Relaxed crystal structures

RbIn3S5 (P2/m), relaxed in r2SCAN+rVV10:
{"group": "P2/m", "cell": {"a": 12.336, "b": 3.786, "c": 15.35, "beta": 112.47}, "sites": [["Rb", "1a", 0, 0, 0], ["Rb", "2n", 0.363, 0.5, 0.5733], ["In", "1f", 0, 0.5, 0.5], ["In", "2m", 0.0202, 0, 0.7145], ["In", "2m", 0.3823, 0, 0.0699], ["In", "2n", 0.2777, 0.5, 0.2729], ["In", "2n", 0.3249, 0.5, 0.8338], ["S", "1e", 0.5, 0.5, 0], ["S", "2m", 0.1188, 0, 0.4578], ["S", "2m", 0.2289, 0, 0.8972], ["S", "2m", 0.3767, 0, 0.3733], ["S", "2m", 0.4337, 0, 0.7812], ["S", "2n", 0.0586, 0.5, 0.2107], ["S", "2n", 0.1439, 0.5, 0.6783], ["S", "2n", 0.2668, 0.5, 0.1069]]}

HgIn2SeS3 (R-3m), relaxed in r2SCAN+rVV10:
{"group": "R-3m", "cell": {"a": 7.786, "c": 19.105}, "sites": [["Hg", "6c", 0, 0, 0.1138], ["In", "3b", 0, 0, 0.5], ["In", "9e", 0.5, 0, 0], ["Se", "6c", 0, 0, 0.2543], ["S", "18h", 0.1818, 0.8182, 0.0792]]}

NaAgIn2S4 (R-3m), relaxed in r2SCAN+rVV10:
{"group": "R-3m", "cell": {"a": 3.789, "c": 38.843}, "sites": [["Ag", "3a", 0, 0, 0], ["Na", "3b", 0, 0, 0.5], ["In", "6c", 0, 0, 0.2516], ["S", "6c", 0, 0, 0.3767], ["S", "6c", 0, 0, 0.1195]]}

HgIn2SeS3 (Ima2), relaxed in r2SCAN+rVV10:
{"group": "Ima2", "cell": {"a": 7.799, "b": 10.994, "c": 7.8}, "sites": [["Hg", "4b", 0.25, 0.8635, 0.982], ["In", "4b", 0.25, 0.2501, 0.2527], ["In", "4a", 0, 0, 0.5032], ["Se", "4b", 0.25, 0.0041, 0.2619], ["S", "4b", 0.25, 0.0104, 0.7295], ["S", "8c", 0.523, 0.7386, 0.0015]]}

HgIn2SeS3 (Imm2), relaxed in r2SCAN+rVV10:
{"group": "Imm2", "cell": {"a": 7.785, "b": 7.792, "c": 11.033}, "sites": [["Hg", "2a", 0, 0, 0.988], ["Hg", "2b", 0, 0.5, 0.2619], ["In", "4c", 0.7536, 0, 0.3888], ["In", "4d", 0, 0.248, 0.6353], ["Se", "4c", 0.2608, 0, 0.1425], ["S", "4d", 0, 0.2763, 0.8733], ["S", "4c", 0.2296, 0, 0.6269], ["S", "4d", 0, 0.2303, 0.3972]]}

AgInS2 (P3m1), relaxed in r2SCAN+rVV10:
{"group": "P3m1", "cell": {"a": 3.785, "c": 6.88}, "sites": [["In", "1a", 0, 0, 0], ["S", "1b", "1/3", "2/3", 0.2293], ["S", "1c", "2/3", "1/3", 0.8031], ["Ag", "1c", "2/3", "1/3", 0.4515]]}

HgIn2SeS3 (P1), relaxed in r2SCAN+rVV10:
{"group": "P1", "cell": {"a": 5.733, "b": 5.708, "c": 6.927, "alpha": 65.08, "beta": 65.65, "gamma": 89.39}, "sites": [["Hg", "1a", 0, 0, 0], ["In", "1a", 0.504, 0.4999, 0.0001], ["In", "1a", 0.7449, 0.2469, 0.505], ["Se", "1a", 0.1436, 0.0781, 0.289], ["S", "1a", 0.5974, 0.6213, 0.2684], ["S", "1a", 0.3783, 0.8629, 0.7311], ["S", "1a", 0.891, 0.4037, 0.7292]]}

HgIn2SeS3 (P21/m), relaxed in r2SCAN+rVV10:
{"group": "P2_1/m", "cell": {"a": 6.944, "b": 3.97, "c": 13.209, "beta": 100.21}, "sites": [["In", "2e", 0.2471, 0.25, 0.0019], ["S", "2e", 0.9458, 0.25, 0.1], ["S", "2e", 0.4551, 0.75, 0.1052], ["Hg", "2e", -0.0097, 0.25, 0.2949], ["In", "2e", 0.5126, 0.75, 0.3023], ["S", "2e", 0.3612, 0.25, 0.3649], ["Se", "2e", 0.8663, 0.75, 0.3933]]}
